Relaxed structures: Pm-3n Mo3Ge(100) on P4/mmm BaNb7O9(001)

4 cells of Mo3Ge(100) on 5 of BaNb7O9(001), with [001] along [120]; the film is strained by −5.0% and −5.0% in the plane and +2.7% along its normal. The learned potential PET-MAD placed the film on the substrate, for up to three pairs of terminations. DFT then relaxed up to 6 Å on each side of the interface, with the rest of the substrate held and the rest of the film rigid, and the same atoms of each slab alone.

The interface (5 Ba, 20 Ge, 60 Mo, 35 Nb and 45 O atoms), relaxed in r2SCAN+rVV10:
165
Lattice="4.1912 8.3824 0 -8.3824 4.1912 0 0 0 38.4" pbc="T T F"
O -2.102 2.096 7.405
O -6.293 6.287 7.405
O -2.102 6.287 7.405
O 2.09 6.287 7.405
O -2.102 10.478 7.405
Ba 0.002 0.002 7.511
Ba -4.19 4.193 7.511
Ba 0.002 4.193 7.511
Ba -4.19 8.384 7.511
Ba 0.002 8.384 7.511
O -4.192 2.099 9.341
O 0 2.099 9.341
O -6.289 4.191 9.341
O -2.098 4.191 9.341
O 2.094 4.191 9.341
O -4.192 6.29 9.341
O 0 6.29 9.341
O -2.098 8.383 9.341
O 2.094 8.383 9.341
O -4.192 10.481 9.341
Nb -2.095 2.097 9.452
Nb -6.286 6.288 9.452
Nb -2.095 6.288 9.452
Nb 2.096 6.288 9.452
Nb -2.095 10.48 9.452
Nb -0.001 2.093 11.447
Nb -6.285 4.189 11.448
Nb -2.094 4.189 11.448
Nb -4.192 6.285 11.447
Nb 0 6.285 11.447
Nb -6.285 8.381 11.448
Nb -2.094 8.381 11.448
Nb 2.098 8.381 11.448
Nb -4.192 10.476 11.447
Nb -0.001 10.476 11.447
O -4.191 4.19 11.533
O 0.001 4.19 11.533
O -4.191 8.381 11.533
O 0.001 8.381 11.533
O -4.191 12.572 11.533
O 2.095 4.19 13.539
O 0.001 10.476 13.548
Nb -2.09 2.109 13.642
O -0.001 2.099 13.575
O -6.284 4.187 13.577
O -2.093 4.198 13.594
Nb -6.277 6.274 13.63
O -4.185 6.277 13.59
O -0.005 6.293 13.589
Nb 2.087 6.296 13.63
O -2.098 8.373 13.593
O 2.093 8.383 13.576
O -4.189 10.472 13.575
Nb -2.1 10.461 13.642
Nb -2.095 6.285 13.658
Nb -6.286 8.38 15.614
Nb 0 10.476 15.633
Nb -0.061 2.094 15.695
Nb -6.285 4.234 15.696
O -4.19 4.189 15.688
O -0.006 4.194 15.685
Nb 2.095 8.337 15.696
O -4.184 8.376 15.685
O 0 8.381 15.689
Nb -4.13 10.476 15.694
O -4.191 12.572 15.71
Nb -2.1 4.199 15.765
Nb -4.184 6.287 15.768
Nb -0.007 6.283 15.767
Nb -2.089 8.371 15.765
O -6.286 8.381 17.654
O 0.001 10.477 17.7
O -0.12 2.227 17.763
O -2.009 4.183 17.809
O -6.223 4.327 17.768
O -4.237 6.146 17.777
Nb 2.268 6.128 17.789
Nb -6.458 6.442 17.787
O 0.047 6.424 17.776
O 2.033 8.243 17.768
O -2.181 8.388 17.809
O -4.07 10.344 17.763
Nb -2.251 1.838 17.907
Nb -1.939 10.732 17.907
Nb -2.094 6.286 18.215
Mo -0.883 3.333 19.52
Mo -3.309 9.238 19.52
Mo -5.124 5.146 19.59
Mo 0.931 7.424 19.589
Ge -7.281 6.244 20.664
Ge 3.087 6.327 20.665
Mo -3.125 1.583 20.846
Ge -3.085 4.151 20.804
Ge -1.108 8.419 20.804
Mo -1.069 10.987 20.846
Mo -1.02 0.553 20.926
Mo -1.025 5.795 20.896
Mo -3.169 6.776 20.896
Mo -3.174 12.018 20.926
Mo 1.06 4.717 20.952
Mo -5.253 7.853 20.951
Mo -1.011 3.151 22.107
Mo -5.234 5.215 22.124
Mo 1.04 7.356 22.124
Mo -3.183 9.419 22.106
Ge -2.096 1.058 23.398
Mo -3.663 3.142 23.392
Mo 1.567 3.132 23.398
Mo -7.854 5.24 23.388
Mo -2.618 5.234 23.405
Ge -0.003 5.243 23.42
Mo 2.622 5.247 23.398
Ge -4.191 7.328 23.419
Mo -1.576 7.336 23.405
Mo 3.661 7.33 23.388
Mo -0.531 9.428 23.392
Ge -2.097 11.512 23.398
Mo -1.048 3.134 24.679
Mo -5.244 5.231 24.681
Mo 1.049 7.34 24.681
Mo -3.146 9.436 24.679
Ge 1.047 2.094 25.954
Ge -3.144 4.189 25.954
Mo 1.046 4.714 25.954
Mo -1.05 5.761 25.954
Ge 3.142 6.285 25.954
Mo -3.145 6.809 25.954
Mo -5.241 7.857 25.954
Ge -1.049 8.381 25.954
Mo 3.142 8.905 25.954
Mo 1.046 9.953 25.954
Mo -1.05 11 25.954
Mo -3.145 12.048 25.954
Mo -1.049 3.142 27.244
Mo -5.24 5.237 27.244
Mo 1.047 7.333 27.244
Mo -3.145 9.428 27.244
Ge 0.001 5.237 28.399
Ge -4.19 7.332 28.399
Ge 2.097 9.428 28.399
Ge -2.095 11.523 28.399
Mo -3.665 3.145 28.458
Mo -7.856 5.241 28.458
Mo -2.62 5.233 28.455
Mo -6.811 7.328 28.455
Mo -1.569 7.337 28.458
Mo -5.761 9.432 28.458
Mo -0.525 9.424 28.455
Mo -4.716 11.52 28.455
Mo -1.047 3.141 29.875
Mo -5.238 5.236 29.875
Mo 1.048 7.332 29.875
Mo -3.143 9.428 29.875
Mo 1.031 4.72 30.791
Mo -1.033 5.752 30.794
Mo -3.16 6.816 30.791
Mo -5.224 7.848 30.794
Mo 3.127 8.911 30.791
Mo 1.062 9.943 30.794
Mo -1.065 11.007 30.791
Mo -3.129 12.039 30.794
Ge 1.047 2.093 31.045
Ge -3.145 4.188 31.045
Ge 3.142 6.284 31.045
Ge -1.049 8.38 31.045

The strained slab of Pm-3n Mo3Ge(100) alone (20 Ge and 60 Mo atoms), relaxed in r2SCAN+rVV10:
80
Lattice="4.1912 8.3824 0 -8.3824 4.1912 0 0 0 25.6" pbc="T T F"
Mo -0.988 3.113 7.134
Mo -5.283 5.26 7.134
Mo 1.004 7.355 7.134
Mo -3.083 9.4 7.134
Ge -3.135 4.187 7.812
Ge -5.231 10.474 7.814
Ge -7.327 6.282 8.191
Ge -1.04 8.378 8.19
Mo -3.124 1.585 8.276
Mo -5.223 2.635 8.277
Mo 1.063 4.73 8.277
Mo -1.047 5.738 8.277
Mo -3.147 6.788 8.276
Mo -5.219 7.872 8.276
Mo 3.14 8.884 8.276
Mo -3.143 12.025 8.277
Mo -1.057 3.147 9.514
Mo -5.214 5.226 9.513
Mo 1.073 7.321 9.513
Mo -3.152 9.434 9.514
Ge -2.087 1.043 10.791
Ge -6.279 3.139 10.791
Mo -3.655 3.147 10.764
Mo -7.851 5.234 10.784
Mo -2.615 5.226 10.764
Ge 0.008 5.234 10.791
Mo -6.803 7.33 10.784
Ge -4.183 7.33 10.791
Mo -1.564 7.33 10.784
Mo -5.751 9.434 10.764
Mo -0.516 9.426 10.785
Mo -4.711 11.513 10.764
Mo -1.037 3.138 12.089
Mo -5.233 5.236 12.089
Mo 1.054 7.331 12.089
Mo -3.133 9.424 12.089
Mo -1.04 0.519 13.344
Mo -3.136 1.567 13.344
Mo -5.231 2.615 13.344
Mo -7.327 3.663 13.344
Ge -3.135 4.186 13.345
Mo 1.055 4.711 13.344
Mo -1.04 5.759 13.344
Ge -7.326 6.282 13.345
Mo -3.136 6.806 13.344
Mo -5.231 7.854 13.344
Ge -1.039 8.378 13.345
Ge -5.23 10.473 13.345
Mo -1.039 3.139 14.635
Mo -5.231 5.234 14.635
Mo 1.056 7.33 14.635
Mo -3.135 9.425 14.635
Ge -2.085 1.042 15.789
Ge -6.276 3.138 15.789
Mo -3.655 3.142 15.848
Mo -7.847 5.238 15.848
Mo -2.611 5.23 15.846
Ge 0.01 5.234 15.789
Mo -6.802 7.325 15.846
Ge -4.181 7.329 15.789
Mo -1.56 7.334 15.848
Mo -5.751 9.429 15.848
Mo -0.515 9.421 15.846
Mo -4.706 11.517 15.846
Mo -1.038 3.138 17.265
Mo -5.229 5.233 17.265
Mo 1.058 7.329 17.265
Mo -3.133 9.425 17.265
Mo 1.041 4.717 18.181
Mo -1.024 5.749 18.184
Mo -3.151 6.813 18.181
Mo -5.215 7.845 18.184
Mo 3.136 8.908 18.181
Mo 1.072 9.94 18.184
Mo -1.055 11.004 18.181
Mo -3.119 12.036 18.184
Ge -3.135 4.185 18.435
Ge -7.326 6.281 18.435
Ge -1.039 8.377 18.435
Ge -5.231 10.472 18.435

The interface (5 Ba, 20 Ge, 60 Mo, 35 Nb and 45 O atoms), relaxed in r2SCAN+rVV10:
165
Lattice="4.1912 8.3824 0 -8.3824 4.1912 0 0 0 38.4" pbc="T T F"
O -2.102 2.096 7.169
O -6.293 6.287 7.169
O -2.102 6.287 7.169
O 2.09 6.287 7.169
O -2.102 10.478 7.169
Ba 0.002 0.002 7.275
Ba -4.19 4.193 7.275
Ba 0.002 4.193 7.275
Ba -4.19 8.384 7.275
Ba 0.002 8.384 7.275
O -4.192 2.099 9.105
O 0 2.099 9.105
O -6.289 4.191 9.105
O -2.098 4.191 9.105
O 2.094 4.191 9.105
O -4.192 6.29 9.105
O 0 6.29 9.105
O -2.098 8.383 9.105
O 2.094 8.383 9.105
O -4.192 10.481 9.105
Nb -2.095 2.097 9.216
Nb -6.286 6.288 9.216
Nb -2.095 6.288 9.216
Nb 2.096 6.288 9.216
Nb -2.095 10.48 9.216
Nb -0.001 2.093 11.211
Nb -6.285 4.189 11.212
Nb -2.094 4.189 11.212
Nb -4.192 6.285 11.211
Nb 0 6.285 11.211
Nb -6.285 8.381 11.212
Nb -2.094 8.381 11.212
Nb 2.098 8.381 11.212
Nb -4.192 10.476 11.211
Nb -0.001 10.476 11.211
O -4.191 4.19 11.297
O 0.001 4.19 11.297
O -4.191 8.381 11.297
O 0.001 8.381 11.297
O -4.191 12.572 11.297
O -6.288 4.19 13.308
O -2.098 4.188 13.328
O -4.192 6.293 13.32
O 0.001 6.285 13.32
O 2.098 8.382 13.328
O -4.189 10.469 13.32
Nb -2.095 2.093 13.354
O 0.002 2.096 13.359
O 2.092 4.192 13.36
Nb -6.294 6.298 13.36
Nb -2.095 6.287 13.361
Nb 2.097 6.282 13.361
O -2.091 8.379 13.36
Nb -2.089 10.465 13.36
O -0.002 10.474 13.359
O 0.001 0.003 15.383
Nb -6.287 4.188 15.423
O -4.192 4.185 15.384
O 0.002 4.184 15.401
Nb -4.183 6.287 15.447
Nb -0.001 6.285 15.441
O -4.191 8.381 15.424
O -0.001 8.386 15.4
Nb -4.199 10.475 15.446
Nb 0.021 2.095 15.532
Nb -2.097 4.166 15.463
Nb 2.091 4.186 15.523
Nb -2.091 8.382 15.524
Nb 2.098 8.406 15.462
Nb -0.021 10.475 15.532
O -6.286 4.19 17.42
Nb -2.096 2.094 17.51
O -2.118 4.178 17.496
Nb -2.088 6.227 17.525
O -4.178 6.278 17.462
O 0.001 6.285 17.456
Nb 2.091 6.345 17.528
O 2.117 8.393 17.495
O -4.203 10.482 17.463
O 0.025 2.081 17.598
O 1.99 4.193 17.594
Nb -6.197 6.257 17.567
O -1.989 8.376 17.594
Nb -2.184 10.507 17.568
O -0.025 10.489 17.598
Mo 0.452 2.079 19.782
Mo 1.593 4.161 19.794
Mo -1.593 8.405 19.795
Mo -0.451 10.486 19.782
Ge -6.286 4.186 19.975
Ge 0 6.283 20.002
Ge -4.191 8.378 20.033
Mo 3.61 8.323 20.15
Ge -2.095 2.091 20.17
Mo -3.608 4.243 20.152
Mo -2.592 6.29 20.265
Mo 2.593 6.274 20.264
Mo -5.266 6.288 21.049
Mo -3.116 10.468 21.049
Mo -0.984 4.197 21.136
Mo 0.986 8.368 21.137
Ge 1.058 3.126 22.448
Ge -1.056 9.438 22.448
Mo -5.238 3.662 22.519
Mo -7.334 4.711 22.519
Mo -1.041 1.561 22.566
Mo -3.148 2.621 22.566
Ge -3.15 5.232 22.612
Mo 1.042 5.748 22.579
Mo -1.04 6.817 22.579
Ge 3.151 7.333 22.611
Mo -3.134 7.867 22.554
Mo -5.247 8.889 22.553
Mo -5.256 6.285 23.733
Mo -3.124 10.47 23.733
Mo -1.029 4.18 23.753
Mo 1.031 8.384 23.754
Ge -2.095 2.091 25.084
Mo 0.524 2.091 25.083
Ge -6.286 4.186 25.084
Mo -3.667 4.187 25.083
Mo 1.573 4.186 25.084
Mo -2.618 6.282 25.084
Ge 0.001 6.282 25.084
Mo 2.62 6.282 25.083
Ge -4.19 8.378 25.084
Mo -1.571 8.378 25.083
Mo 3.669 8.377 25.084
Mo -0.522 10.473 25.084
Mo -1.047 4.185 26.331
Mo -5.238 6.28 26.331
Mo 1.049 8.376 26.331
Mo -3.142 10.472 26.331
Mo -1.052 1.571 27.605
Mo -3.136 2.614 27.608
Ge 1.052 3.141 27.564
Mo -5.243 3.666 27.605
Mo -7.328 4.709 27.608
Ge -3.14 5.237 27.564
Mo 1.044 5.762 27.605
Mo -1.041 6.805 27.608
Ge 3.147 7.332 27.564
Mo -3.147 7.857 27.605
Mo -5.232 8.9 27.608
Ge -1.044 9.428 27.564
Mo -1.048 4.186 28.87
Mo -5.239 6.282 28.87
Mo 1.048 8.378 28.87
Mo -3.143 10.473 28.87
Mo 0.524 2.101 30.027
Mo -3.667 4.197 30.027
Mo 1.563 4.178 30.035
Mo -2.628 6.274 30.035
Mo 2.619 6.292 30.027
Mo -1.572 8.388 30.027
Mo 3.659 8.369 30.035
Mo -0.532 10.465 30.035
Ge -2.104 2.096 30.456
Ge -6.295 4.192 30.456
Ge -0.008 6.287 30.456
Ge -4.2 8.383 30.456
Mo -1.045 4.183 31.269
Mo -5.237 6.279 31.269
Mo 1.05 8.374 31.269
Mo -3.141 10.47 31.269

The strained slab of Pm-3n Mo3Ge(100) alone (20 Ge and 60 Mo atoms), relaxed in r2SCAN+rVV10:
80
Lattice="4.1912 8.3824 0 -8.3824 4.1912 0 0 0 25.6" pbc="T T F"
Ge -2.082 2.092 7.019
Ge -6.273 4.188 7.019
Ge 0.014 6.284 7.019
Ge -4.177 8.379 7.019
Mo 0.541 2.099 7.326
Mo -3.65 4.195 7.326
Mo 1.582 4.181 7.326
Mo -2.609 6.277 7.326
Mo 2.636 6.291 7.326
Mo -1.555 8.386 7.326
Mo 3.678 8.372 7.326
Mo -0.513 10.468 7.326
Mo -1.034 4.188 8.278
Mo -5.225 6.284 8.278
Mo 1.061 8.379 8.278
Mo -3.13 10.475 8.278
Mo -1.043 1.573 9.694
Mo -3.12 2.612 9.694
Ge 1.062 3.14 9.748
Mo -5.234 3.668 9.694
Mo -7.312 4.707 9.694
Ge -3.13 5.236 9.748
Mo 1.052 5.764 9.694
Mo -1.025 6.803 9.694
Ge 3.157 7.331 9.748
Mo -3.139 7.86 9.694
Mo -5.216 8.899 9.694
Ge -1.034 9.427 9.748
Mo -1.034 4.188 10.92
Mo -5.225 6.284 10.92
Mo 1.062 8.379 10.92
Mo -3.13 10.475 10.92
Ge -2.082 2.092 12.255
Mo 0.537 2.093 12.254
Ge -6.274 4.188 12.255
Mo -3.654 4.188 12.254
Mo 1.586 4.188 12.254
Mo -2.605 6.283 12.254
Ge 0.013 6.284 12.255
Mo 2.632 6.284 12.254
Ge -4.178 8.379 12.255
Mo -1.559 8.379 12.254
Mo 3.682 8.379 12.254
Mo -0.51 10.475 12.254
Mo -1.034 4.186 13.501
Mo -5.225 6.282 13.501
Mo 1.061 8.378 13.501
Mo -3.13 10.473 13.501
Ge 1.064 3.143 14.735
Ge -3.127 5.238 14.735
Ge 3.16 7.334 14.735
Ge -1.032 9.43 14.735
Mo -1.039 1.572 14.776
Mo -3.124 2.615 14.778
Mo -5.23 3.668 14.776
Mo -7.315 4.711 14.778
Mo 1.056 5.763 14.776
Mo -1.028 6.807 14.778
Mo -3.135 7.859 14.776
Mo -5.22 8.902 14.778
Mo -1.035 4.188 16.041
Mo -5.227 6.284 16.041
Mo 1.06 8.379 16.041
Mo -3.131 10.475 16.041
Mo 0.536 2.103 17.198
Mo -3.655 4.198 17.198
Mo 1.576 4.18 17.206
Mo -2.615 6.275 17.206
Mo 2.632 6.294 17.198
Mo -1.559 8.389 17.198
Mo 3.671 8.371 17.206
Mo -0.52 10.467 17.206
Ge -2.091 2.098 17.627
Ge -6.283 4.193 17.627
Ge 0.004 6.289 17.627
Ge -4.187 8.385 17.627
Mo -1.033 4.185 18.439
Mo -5.224 6.28 18.439
Mo 1.063 8.376 18.439
Mo -3.128 10.472 18.439

The interface (5 Ba, 20 Ge, 60 Mo, 35 Nb and 45 O atoms), relaxed in r2SCAN+rVV10:
165
Lattice="4.1912 8.3824 0 -8.3824 4.1912 0 0 0 38.4" pbc="T T F"
O -0.006 2.095 7.2
O -6.298 4.196 7.198
O -2.107 4.196 7.198
O 2.085 4.196 7.198
O -4.197 6.286 7.2
O -0.006 6.286 7.2
O -2.107 8.387 7.198
O 2.085 8.387 7.198
O -4.197 10.477 7.2
O -0.006 10.477 7.2
Nb -2.097 2.106 7.329
Nb -6.288 6.297 7.329
Nb -2.097 6.297 7.329
Nb 2.094 6.297 7.329
Nb -2.097 10.488 7.329
Nb -4.197 2.099 9.229
Nb -0.006 2.099 9.229
Nb -6.289 4.183 9.23
Nb -2.098 4.183 9.23
Nb -4.197 6.29 9.229
Nb -0.006 6.29 9.229
Nb -6.289 8.374 9.23
Nb -2.098 8.374 9.23
Nb 2.093 8.374 9.23
Nb -4.197 10.481 9.229
O -0.004 0.003 9.395
O -4.195 4.194 9.395
O -0.004 4.194 9.395
O -4.195 8.386 9.395
O -0.004 8.386 9.395
O -0.005 2.096 11.419
O -6.297 4.196 11.418
O -2.106 4.196 11.418
O 2.086 4.196 11.418
O -4.196 6.287 11.419
O -0.005 6.287 11.419
O -2.106 8.387 11.418
O 2.086 8.387 11.418
O -4.196 10.478 11.419
O -0.004 10.478 11.419
Nb -2.098 2.099 11.452
Nb -6.289 6.29 11.452
Nb -2.098 6.29 11.452
Nb 2.093 6.29 11.452
Nb -2.098 10.481 11.452
O -0.005 0.002 13.49
O -4.195 4.186 13.483
Nb -2.09 4.163 13.509
O 0.006 4.193 13.485
Nb -4.228 6.282 13.514
Nb 0.026 6.295 13.514
O -4.207 8.385 13.485
Nb -2.11 8.413 13.51
O -0.006 8.392 13.483
Nb -4.197 2.098 13.556
Nb 0.004 2.095 13.556
Nb -6.294 4.186 13.552
Nb 2.091 4.193 13.582
Nb 2.094 8.39 13.552
Nb -4.206 10.482 13.556
Nb -2.029 2.113 15.533
Nb -2.1 6.289 15.478
Nb -2.171 10.464 15.534
O -4.196 2.098 15.637
O -6.294 4.162 15.646
O -2.048 4.198 15.581
Nb -6.261 6.233 15.556
O -4.186 6.24 15.588
O -0.015 6.338 15.588
Nb 2.062 6.343 15.556
O -2.152 8.379 15.582
O 2.093 8.415 15.646
O 0.037 2.086 15.652
O 2.091 4.193 15.686
O -4.237 10.491 15.653
Ba -3.961 4.085 17.447
O -2.101 6.287 17.432
Ba -0.233 8.495 17.448
Ba 0.02 4.47 17.534
Ba -4.222 8.106 17.535
Ba -0.003 0.002 17.621
O -1.806 2.321 17.758
O -2.394 10.253 17.76
O -5.911 5.916 17.888
O 1.715 6.658 17.887
Mo -1.435 2.651 19.655
Mo -2.761 9.923 19.657
Mo -5.433 5.505 19.766
Mo 1.241 7.069 19.766
Ge -3.201 4.256 20.73
Ge -0.989 8.321 20.73
Ge 0.884 2.17 20.849
Ge -5.078 10.409 20.862
Mo -5.217 2.652 21.128
Mo -7.303 3.734 21.121
Mo 1.067 4.736 21.132
Mo -1.052 5.751 21.093
Mo -3.137 6.827 21.093
Mo -5.257 7.84 21.13
Mo 3.114 8.844 21.123
Mo 1.027 9.924 21.13
Mo -1.106 3.144 22.295
Mo -5.237 5.274 22.333
Mo 1.048 7.302 22.334
Mo -3.084 9.433 22.295
Mo -2.63 5.239 23.549
Mo -1.559 7.337 23.549
Mo 0.521 1.063 23.583
Ge -6.283 3.15 23.591
Mo 1.569 3.139 23.567
Mo -3.659 3.156 23.58
Ge -0.008 5.229 23.597
Ge -4.18 7.348 23.596
Mo -5.758 9.437 23.568
Mo -0.531 9.42 23.58
Ge 2.095 9.427 23.592
Mo -4.71 11.514 23.584
Mo -1.048 3.151 24.83
Mo -5.238 5.242 24.847
Mo 1.05 7.335 24.847
Mo -3.141 9.426 24.831
Mo -1.047 0.526 26.128
Mo -3.143 1.573 26.127
Mo -5.238 2.621 26.128
Mo -7.334 3.669 26.127
Ge -3.142 4.193 26.128
Mo 1.049 4.717 26.128
Mo -1.047 5.765 26.127
Ge -7.333 6.288 26.128
Mo -3.143 6.812 26.128
Mo -5.238 7.86 26.127
Ge -1.046 8.384 26.128
Ge -5.237 10.479 26.128
Mo -1.046 3.145 27.418
Mo -5.237 5.24 27.418
Mo 1.049 7.336 27.418
Mo -3.142 9.431 27.418
Ge -2.092 1.048 28.573
Ge -6.283 3.144 28.573
Mo -3.662 3.148 28.632
Mo -7.853 5.244 28.632
Mo -2.617 5.236 28.629
Ge 0.004 5.24 28.573
Mo -6.809 7.332 28.629
Ge -4.188 7.335 28.573
Mo -1.567 7.34 28.632
Mo -5.758 9.435 28.632
Mo -0.522 9.427 28.629
Mo -4.713 11.523 28.629
Mo -1.045 3.144 30.049
Mo -5.236 5.239 30.049
Mo 1.051 7.335 30.049
Mo -3.14 9.431 30.049
Mo -1.062 0.532 30.965
Mo -3.126 1.564 30.968
Mo -5.253 2.628 30.965
Mo -7.317 3.659 30.968
Mo 1.034 4.723 30.965
Mo -1.03 5.755 30.968
Mo -3.158 6.819 30.965
Mo -5.222 7.851 30.968
Ge -3.142 4.191 31.219
Ge -7.333 6.287 31.219
Ge -1.046 8.383 31.219
Ge -5.238 10.478 31.219
